Relaxed surfaces of Pt2Si3 (P63/mmc)

Miller indices refer to the conventional cell with roughly a = 3.9 Å, c = 12.2 Å. A slab's termination, or an adsorbate's site, needn't be the most stable one. Unless it was free, the lattice is the bulk crystal's, which may come from another functional.

A (0001) slab (4 Pt and 6 Si atoms), relaxed in RPBE:
10
Lattice="3.9582 0 0 -1.9791 3.4279 0 0 0 24.7892" pbc="T T F"
Si 0 2.285 7.321
Pt 1.979 1.143 7.973
Si 0 0 9.383
Pt 1.979 1.143 10.733
Si 0 2.285 11.601
Si 1.979 1.143 13.189
Pt 0 2.285 14.056
Si 0 0 15.406
Pt 0 2.285 16.816
Si 1.979 1.143 17.468

A (0001) slab with H added as an adsorbate (1 H, 12 Pt and 18 Si atoms), relaxed in RPBE with the first 15 atoms held:
31
Lattice="0 6.8558 0 -5.9373 3.4279 0 0 0 24.7892" pbc="T T F"
Si -3.958 2.285 6.071
Si 0 2.285 6.071
Si -1.979 5.713 6.071
Pt -1.979 1.143 6.723
Pt -3.958 4.571 6.723
Pt 0 4.571 6.723
Si 0 0 8.133
Si -1.979 3.428 8.133
Si -3.958 6.856 8.133
Pt -1.979 1.143 9.483
Pt -3.958 4.571 9.483
Pt 0 4.571 9.483
Si -3.958 2.285 10.351
Si 0 2.285 10.351
Si -1.979 5.713 10.351
Si -1.979 1.143 11.925
Si 0 4.571 11.925
Si -3.958 4.571 11.973
Pt -0.033 2.304 12.801
Pt -1.946 5.732 12.801
Pt -3.958 9.103 12.801
Si -5.935 3.429 14.155
Si -1.981 3.429 14.155
Si -3.958 6.853 14.155
Pt -3.958 2.43 15.573
Pt -5.812 5.641 15.573
Pt -2.105 5.641 15.573
Si -1.979 1.143 16.136
Si 0 4.571 16.136
Si -3.958 4.571 16.748
H -3.958 4.571 18.253

A (0001) slab with CO added as an adsorbate (1 C, 1 O, 12 Pt and 18 Si atoms), relaxed in RPBE with the first 15 atoms held:
32
Lattice="0 6.8558 0 -5.9373 3.4279 0 0 0 24.7892" pbc="T T F"
Si -3.958 2.285 6.071
Si 0 2.285 6.071
Si -1.979 5.713 6.071
Pt -1.979 1.143 6.723
Pt -3.958 4.571 6.723
Pt 0 4.571 6.723
Si 0 0 8.133
Si -1.979 3.428 8.133
Si -3.958 6.856 8.133
Pt -1.979 1.143 9.483
Pt -3.958 4.571 9.483
Pt 0 4.571 9.483
Si -3.958 2.285 10.351
Si 0 2.285 10.351
Si -1.979 5.713 10.351
Si -1.978 1.149 11.939
Si -3.958 4.575 11.945
Si -0.001 4.577 11.939
Pt -3.958 2.286 12.804
Pt -0.004 2.296 12.804
Pt -1.975 5.724 12.804
Si -1.971 3.401 14.135
Si -3.96 6.845 14.14
Si -0.012 6.829 14.134
Pt -5.925 5.649 15.57
Pt -1.997 5.65 15.571
Pt -3.962 9.107 15.568
Si -0.004 4.518 16.19
Si -1.982 7.947 16.19
Si -3.961 4.52 16.399
C -3.96 4.523 18.273
O -3.962 4.523 19.43

A (0001) slab with CO added as an adsorbate (1 C, 1 O, 12 Pt and 18 Si atoms), relaxed in RPBE with the first 15 atoms held:
32
Lattice="0 6.8558 0 -5.9373 3.4279 0 0 0 24.7892" pbc="T T F"
Si -3.958 2.285 6.071
Si 0 2.285 6.071
Si -1.979 5.713 6.071
Pt -1.979 1.143 6.723
Pt -3.958 4.571 6.723
Pt 0 4.571 6.723
Si 0 0 8.133
Si -1.979 3.428 8.133
Si -3.958 6.856 8.133
Pt -1.979 1.143 9.483
Pt -3.958 4.571 9.483
Pt 0 4.571 9.483
Si -3.958 2.285 10.351
Si 0 2.285 10.351
Si -1.979 5.713 10.351
Si -3.958 4.568 11.942
Si 0 4.568 11.942
Si -1.979 7.996 11.942
Pt 0 2.281 12.807
Pt -1.979 5.709 12.807
Pt -3.958 9.137 12.807
Si -0.001 0.017 14.127
Si -1.98 3.445 14.126
Si -3.959 6.873 14.126
Pt -3.959 2.334 15.575
Pt -0.001 2.334 15.576
Pt -1.981 5.761 15.575
Si -1.98 1.189 16.229
Si -3.96 4.617 16.231
Si -0.002 4.618 16.23
C -5.425 5.87 20.758
O -5.915 6.89 20.895

A (0001) slab (12 Pt and 18 Si atoms), relaxed in RPBE with the first 15 atoms held:
30
Lattice="0 6.8558 0 -5.9373 3.4279 0 0 0 24.7892" pbc="T T F"
Si -3.958 2.285 6.071
Si 0 2.285 6.071
Si -1.979 5.713 6.071
Pt -1.979 1.143 6.723
Pt -3.958 4.571 6.723
Pt 0 4.571 6.723
Si 0 0 8.133
Si -1.979 3.428 8.133
Si -3.958 6.856 8.133
Pt -1.979 1.143 9.483
Pt -3.958 4.571 9.483
Pt 0 4.571 9.483
Si -3.958 2.285 10.351
Si 0 2.285 10.351
Si -1.979 5.713 10.351
Si -1.978 1.146 11.943
Si -3.957 4.574 11.943
Si -5.937 8.002 11.943
Pt -3.957 2.291 12.806
Pt -5.936 5.718 12.807
Pt -1.978 5.718 12.807
Si -1.978 3.414 14.128
Si -3.958 6.842 14.126
Si 0 6.842 14.128
Pt 0 2.248 15.575
Pt -1.981 5.676 15.576
Pt -3.959 9.103 15.576
Si -3.959 4.534 16.23
Si -0.002 4.535 16.23
Si -1.979 7.962 16.23
